Relaxed structures from a DFT study of the ligand transfer F* + TiCl4 → Cl* + TiFCl3, which hands Cl to a top Sn atom (originally bonded to 6 F) on SnF4(001)

They can include metastable forms and reference structures, such as a clean host or a free molecule. Learned potentials proposed many of the starting structures, and made any amorphous part.

A slab (120 F and 30 Sn atoms), relaxed in r2SCAN+rVV10 with the first 40 atoms held:
150
Lattice="12.8433 0 0 0.0001 12.8432 0 0 0 27.5" pbc="T T F"
F 6.421 -0.001 6
F 2.568 1.284 6
F 11.558 2.568 6
F 7.705 3.852 6
F 3.853 5.136 6
F 0 6.421 6
F 8.99 7.705 6
F 5.137 8.99 6
F 1.284 10.274 6
F 10.274 11.558 6
Sn 6.421 -0.001 7.871
F 4.495 0.642 7.851
F 10.916 0.641 7.852
Sn 2.568 1.284 7.872
F 0.641 1.926 7.852
F 7.064 1.926 7.851
Sn 11.558 2.568 7.872
F 3.21 3.21 7.852
F 9.632 3.211 7.852
Sn 7.705 3.852 7.871
F 5.779 4.495 7.852
F 12.201 4.494 7.852
Sn 3.852 5.137 7.871
F 1.926 5.779 7.852
F 8.348 5.779 7.852
Sn -0.001 6.421 7.871
F 4.495 7.063 7.851
F 10.916 7.063 7.852
Sn 8.99 7.705 7.872
F 0.642 8.347 7.852
F 7.063 8.348 7.852
Sn 5.137 8.989 7.871
F 3.21 9.632 7.852
F 9.633 9.632 7.852
Sn 1.284 10.274 7.872
F 5.779 10.916 7.852
F 12.201 10.916 7.852
Sn 10.274 11.558 7.872
F 1.927 12.2 7.852
F 8.348 12.2 7.852
F 0 -0.001 9.816
F 6.421 0 9.761
F 2.568 1.284 9.761
F 8.99 1.284 9.816
F 5.137 2.568 9.816
F 11.558 2.568 9.761
F 1.284 3.852 9.816
F 7.705 3.852 9.761
F 3.852 5.137 9.761
F 10.274 5.137 9.816
F 0 6.421 9.761
F 6.421 6.421 9.816
F 2.568 7.705 9.816
F 8.99 7.705 9.761
F 5.137 8.99 9.761
F 11.558 8.99 9.816
F 1.284 10.274 9.761
F 7.706 10.274 9.816
F 3.853 11.559 9.816
F 10.274 11.558 9.761
Sn 0 -0.001 11.706
F 4.495 0.642 11.706
F 10.916 0.641 11.706
Sn 8.99 1.284 11.706
F 0.642 1.926 11.706
F 7.064 1.926 11.705
Sn 5.137 2.568 11.706
F 3.21 3.21 11.706
F 9.632 3.21 11.706
Sn 1.284 3.852 11.706
F 5.779 4.495 11.705
F 12.201 4.495 11.706
Sn 10.274 5.137 11.706
F 1.926 5.779 11.705
F 8.348 5.779 11.705
Sn 6.421 6.421 11.706
F 4.495 7.063 11.706
F 10.916 7.063 11.705
Sn 2.569 7.705 11.706
F 0.642 8.347 11.705
F 7.064 8.347 11.706
Sn 11.559 8.99 11.706
F 3.21 9.632 11.705
F 9.632 9.632 11.706
Sn 7.706 10.274 11.706
F 5.779 10.916 11.706
F 12.201 10.916 11.706
Sn 3.853 11.558 11.706
F 1.926 12.201 11.705
F 8.347 12.201 11.705
F 0 -0.001 13.596
F 6.422 0 13.649
F 2.568 1.283 13.65
F 8.99 1.284 13.596
F 5.137 2.568 13.595
F 11.559 2.569 13.65
F 1.284 3.852 13.596
F 7.705 3.852 13.649
F 3.853 5.137 13.65
F 10.274 5.137 13.596
F 0 6.42 13.649
F 6.421 6.421 13.596
F 2.568 7.705 13.596
F 8.99 7.706 13.649
F 5.136 8.989 13.65
F 11.559 8.989 13.595
F 1.284 10.275 13.649
F 7.705 10.274 13.596
F 3.852 11.558 13.596
F 10.274 11.558 13.649
Sn 6.421 0 15.539
Sn 2.568 1.284 15.539
Sn 11.558 2.568 15.539
Sn 7.706 3.853 15.539
Sn 3.853 5.137 15.539
Sn 0 6.421 15.539
Sn 8.99 7.706 15.539
Sn 5.137 8.99 15.539
Sn 1.284 10.274 15.539
Sn 10.274 11.559 15.539
F 4.495 0.642 15.559
F 10.916 0.642 15.558
F 0.642 1.926 15.56
F 7.063 1.926 15.56
F 3.21 3.21 15.558
F 9.632 3.211 15.559
F 5.779 4.495 15.559
F 12.201 4.495 15.56
F 1.926 5.779 15.559
F 8.348 5.779 15.559
F 4.495 7.063 15.56
F 10.916 7.063 15.559
F 0.642 8.348 15.558
F 7.063 8.348 15.559
F 3.21 9.632 15.559
F 9.632 9.632 15.56
F 5.779 10.916 15.558
F 12.201 10.916 15.558
F 1.926 12.201 15.56
F 8.348 12.201 15.56
F 2.57 1.284 17.411
F 11.558 2.567 17.411
F 7.707 3.853 17.41
F 3.852 5.136 17.411
F 0 6.423 17.41
F 8.99 7.705 17.41
F 5.137 8.991 17.411
F 1.283 10.273 17.41
F 10.276 11.559 17.41
F 6.42 12.841 17.411

A slab (4 Cl, 120 F, 30 Sn and 1 Ti atoms), relaxed in r2SCAN+rVV10 with the first 40 atoms held:
155
Lattice="12.8433 0 0 0.0001 12.8432 0 0 0 27.5" pbc="T T F"
F 6.421 -0.001 6
F 2.568 1.284 6
F 11.558 2.568 6
F 7.705 3.852 6
F 3.853 5.136 6
F 0 6.421 6
F 8.99 7.705 6
F 5.137 8.99 6
F 1.284 10.274 6
F 10.274 11.558 6
Sn 6.421 -0.001 7.871
F 4.495 0.642 7.851
F 10.916 0.641 7.852
Sn 2.568 1.284 7.872
F 0.641 1.926 7.852
F 7.064 1.926 7.851
Sn 11.558 2.568 7.872
F 3.21 3.21 7.852
F 9.632 3.211 7.852
Sn 7.705 3.852 7.871
F 5.779 4.495 7.852
F 12.201 4.494 7.852
Sn 3.852 5.137 7.871
F 1.926 5.779 7.852
F 8.348 5.779 7.852
Sn -0.001 6.421 7.871
F 4.495 7.063 7.851
F 10.916 7.063 7.852
Sn 8.99 7.705 7.872
F 0.642 8.347 7.852
F 7.063 8.348 7.852
Sn 5.137 8.989 7.871
F 3.21 9.632 7.852
F 9.633 9.632 7.852
Sn 1.284 10.274 7.872
F 5.779 10.916 7.852
F 12.201 10.916 7.852
Sn 10.274 11.558 7.872
F 1.927 12.2 7.852
F 8.348 12.2 7.852
F 0.002 0.001 9.812
F 6.422 -0.001 9.761
F 2.567 1.284 9.761
F 8.989 1.283 9.81
F 5.136 2.568 9.827
F 11.559 2.568 9.762
F 1.286 3.851 9.812
F 7.705 3.852 9.761
F 3.852 5.137 9.761
F 10.274 5.137 9.81
F 0.001 6.421 9.761
F 6.42 6.421 9.815
F 2.571 7.706 9.816
F 8.988 7.705 9.761
F 5.137 8.989 9.761
F 11.559 8.989 9.811
F 1.284 10.274 9.761
F 7.705 10.274 9.811
F 3.853 11.559 9.828
F 10.274 11.559 9.762
F 4.494 0.642 11.71
F 10.916 0.64 11.698
Sn 8.99 1.284 11.699
F 0.652 1.922 11.71
F 7.062 1.922 11.708
Sn 5.137 2.567 11.718
F 3.21 3.206 11.711
F 9.622 3.213 11.699
Sn 1.285 3.853 11.701
F 5.779 4.494 11.707
F 12.202 4.495 11.698
Sn 10.275 5.137 11.7
F 1.932 5.778 11.705
F 8.347 5.776 11.703
Sn 6.421 6.42 11.704
F 4.495 7.063 11.711
F 10.918 7.063 11.698
Sn 2.569 7.706 11.706
F 7.059 8.349 11.706
F 0.643 8.351 11.704
Sn 11.559 8.989 11.701
F 3.21 9.633 11.709
F 9.632 9.633 11.698
Sn 7.706 10.273 11.7
F 5.781 10.92 11.708
F 12.21 10.913 11.7
Sn 3.854 11.559 11.718
F 1.928 12.203 11.712
F 8.339 12.203 11.705
Sn 0 12.842 11.701
F 8.984 1.281 13.589
F 5.141 2.567 13.609
F 11.541 2.573 13.616
F 1.286 3.852 13.591
F 10.271 5.136 13.589
F 6.423 6.422 13.594
F 12.837 6.423 13.636
F 2.568 7.703 13.595
F 9.003 7.708 13.632
F 11.563 8.991 13.591
F 7.705 10.279 13.59
F 3.854 11.557 13.609
F 10.286 11.552 13.623
F 0.003 12.84 13.591
F 6.373 0.015 13.669
F 2.62 1.267 13.68
F 7.682 3.843 13.662
F 3.867 5.11 13.659
F 5.122 9.018 13.659
F 1.305 10.278 13.668
F 10.916 0.641 15.532
F 0.635 1.93 15.476
Sn 11.557 2.567 15.507
F 9.631 3.201 15.536
F 12.191 4.496 15.538
Sn 3.853 5.136 15.548
F 1.921 5.766 15.533
F 8.346 5.783 15.534
Sn 0 6.418 15.526
F 4.495 7.062 15.523
Sn 8.992 7.707 15.522
F 0.646 8.342 15.548
F 7.072 8.359 15.522
Sn 5.14 8.988 15.548
F 9.64 9.632 15.545
Sn 10.274 11.56 15.513
F 8.346 12.2 15.496
Sn 6.422 0 15.557
Sn 2.56 1.285 15.568
F 7.065 1.923 15.591
F 3.217 3.206 15.593
Sn 7.707 3.854 15.551
F 5.782 4.498 15.609
F 10.918 7.065 15.556
F 3.212 9.627 15.612
Sn 1.284 10.272 15.557
F 5.783 10.919 15.594
F 12.2 10.922 15.55
F 1.93 12.198 15.589
F 4.495 0.641 15.664
F 2.373 1.344 17.433
F 11.579 2.557 17.378
F 7.786 3.887 17.42
F 3.818 5.205 17.418
F 0.005 6.409 17.397
F 8.979 7.708 17.394
F 5.189 8.907 17.416
F 1.223 10.247 17.426
F 10.245 11.575 17.385
F 6.59 12.792 17.435
Cl 5.129 2.419 18.414
Cl 3.945 11.675 18.41
Ti 4.799 0.537 19.504
Cl 6.59 12.786 20.567
Cl 3.345 1.016 21.032

A slab (1 Cl, 119 F and 30 Sn atoms), relaxed in r2SCAN+rVV10 with the first 40 atoms held:
150
Lattice="12.8433 0 0 0.0001 12.8432 0 0 0 27.5" pbc="T T F"
F 6.421 -0.001 6
F 2.568 1.284 6
F 11.558 2.568 6
F 7.705 3.852 6
F 3.853 5.136 6
F 0 6.421 6
F 8.99 7.705 6
F 5.137 8.99 6
F 1.284 10.274 6
F 10.274 11.558 6
Sn 6.421 -0.001 7.871
F 4.495 0.642 7.851
F 10.916 0.641 7.852
Sn 2.568 1.284 7.872
F 0.641 1.926 7.852
F 7.064 1.926 7.851
Sn 11.558 2.568 7.872
F 3.21 3.21 7.852
F 9.632 3.211 7.852
Sn 7.705 3.852 7.871
F 5.779 4.495 7.852
F 12.201 4.494 7.852
Sn 3.852 5.137 7.871
F 1.926 5.779 7.852
F 8.348 5.779 7.852
Sn -0.001 6.421 7.871
F 4.495 7.063 7.851
F 10.916 7.063 7.852
Sn 8.99 7.705 7.872
F 0.642 8.347 7.852
F 7.063 8.348 7.852
Sn 5.137 8.989 7.871
F 3.21 9.632 7.852
F 9.633 9.632 7.852
Sn 1.284 10.274 7.872
F 5.779 10.916 7.852
F 12.201 10.916 7.852
Sn 10.274 11.558 7.872
F 1.927 12.2 7.852
F 8.348 12.2 7.852
F -0.001 0 9.813
F 6.421 0 9.761
F 2.57 1.283 9.761
F 8.985 1.281 9.821
F 5.139 2.562 9.82
F 11.557 2.568 9.761
F 1.282 3.853 9.814
F 7.705 3.851 9.761
F 3.852 5.135 9.761
F 10.275 5.137 9.813
F -0.001 6.421 9.761
F 6.421 6.421 9.813
F 2.568 7.704 9.814
F 8.99 7.707 9.761
F 5.137 8.991 9.761
F 11.56 8.99 9.813
F 1.285 10.274 9.761
F 7.703 10.28 9.821
F 3.858 11.561 9.82
F 10.273 11.559 9.761
Sn 0 0 11.703
F 4.501 0.639 11.721
F 10.917 0.64 11.702
Sn 8.99 1.284 11.71
F 0.638 1.927 11.701
F 7.061 1.92 11.72
Sn 5.137 2.568 11.71
F 3.209 3.209 11.701
F 9.632 3.212 11.702
Sn 1.283 3.852 11.704
F 5.779 4.495 11.701
F 12.201 4.496 11.704
Sn 10.274 5.137 11.703
F 1.926 5.779 11.704
F 8.349 5.782 11.7
Sn 6.421 6.421 11.703
F 4.494 7.06 11.701
F 10.918 7.063 11.703
Sn 2.569 7.705 11.704
F 0.642 8.346 11.703
F 7.062 8.347 11.701
Sn 11.559 8.99 11.703
F 3.211 9.631 11.701
F 9.634 9.632 11.702
Sn 7.706 10.274 11.711
F 5.781 10.923 11.721
F 12.204 10.915 11.701
Sn 3.852 11.558 11.71
F 1.926 12.202 11.701
F 8.342 12.203 11.722
F 0 0 13.594
F 2.55 1.289 13.639
F 9.008 1.294 13.599
F 5.128 2.585 13.598
F 11.565 2.571 13.647
F 1.283 3.854 13.594
F 7.711 3.87 13.639
F 3.849 5.143 13.647
F 10.276 5.138 13.594
F 0.001 6.42 13.649
F 6.421 6.421 13.593
F 2.566 7.705 13.594
F 8.992 7.7 13.646
F 5.134 8.973 13.64
F 11.559 8.987 13.593
F 1.278 10.271 13.646
F 7.715 10.256 13.599
F 3.835 11.549 13.599
F 10.291 11.555 13.64
F 6.423 12.841 13.728
F 4.481 0.643 15.533
Sn 2.563 1.284 15.529
F 7.067 1.94 15.534
Sn 11.556 2.57 15.536
Sn 7.706 3.858 15.529
Sn 3.851 5.134 15.536
Sn 0 6.421 15.538
Sn 8.992 7.708 15.535
Sn 5.137 8.984 15.53
Sn 1.287 10.272 15.535
F 5.779 10.902 15.538
Sn 10.28 11.558 15.53
F 8.361 12.198 15.539
Sn 6.421 0 15.621
F 10.924 0.641 15.558
F 0.639 1.929 15.569
F 3.203 3.211 15.556
F 9.633 3.218 15.555
F 5.78 4.503 15.556
F 12.203 4.495 15.562
F 1.926 5.781 15.564
F 8.351 5.782 15.568
F 4.491 7.061 15.567
F 10.917 7.062 15.558
F 0.641 8.348 15.561
F 7.062 8.338 15.559
F 3.21 9.626 15.554
F 9.638 9.632 15.554
F 12.204 10.912 15.566
F 1.917 12.202 15.557
F 2.58 1.28 17.403
F 11.547 2.571 17.409
F 7.701 3.843 17.402
F 3.854 5.125 17.408
F 12.84 6.422 17.411
F 8.994 7.716 17.408
F 5.139 8.998 17.404
F 1.295 10.274 17.408
F 10.268 11.561 17.404
Cl 6.418 0.005 17.887
